Relaxed surfaces of Bi3Se4 (R-3m)

Miller indices refer to the conventional cell with roughly a = 4.3 Å, c = 39.0 Å. A slab's termination, or an adsorbate's site, needn't be the most stable one. Unless it was free, the lattice is the bulk crystal's, which may come from another functional.

A (0001) slab (Bi3Se4), relaxed in r2SCAN+D4:
7
Lattice="4.3252 0 0 -2.1626 3.7457 0 0 0 24.3822" pbc="T T F"
Se 0 0 7.225
Bi 0 2.497 8.597
Se 2.163 1.249 10.571
Bi 0 0 12.191
Se 0 2.497 13.811
Bi 2.163 1.249 15.785
Se 0 0 17.157
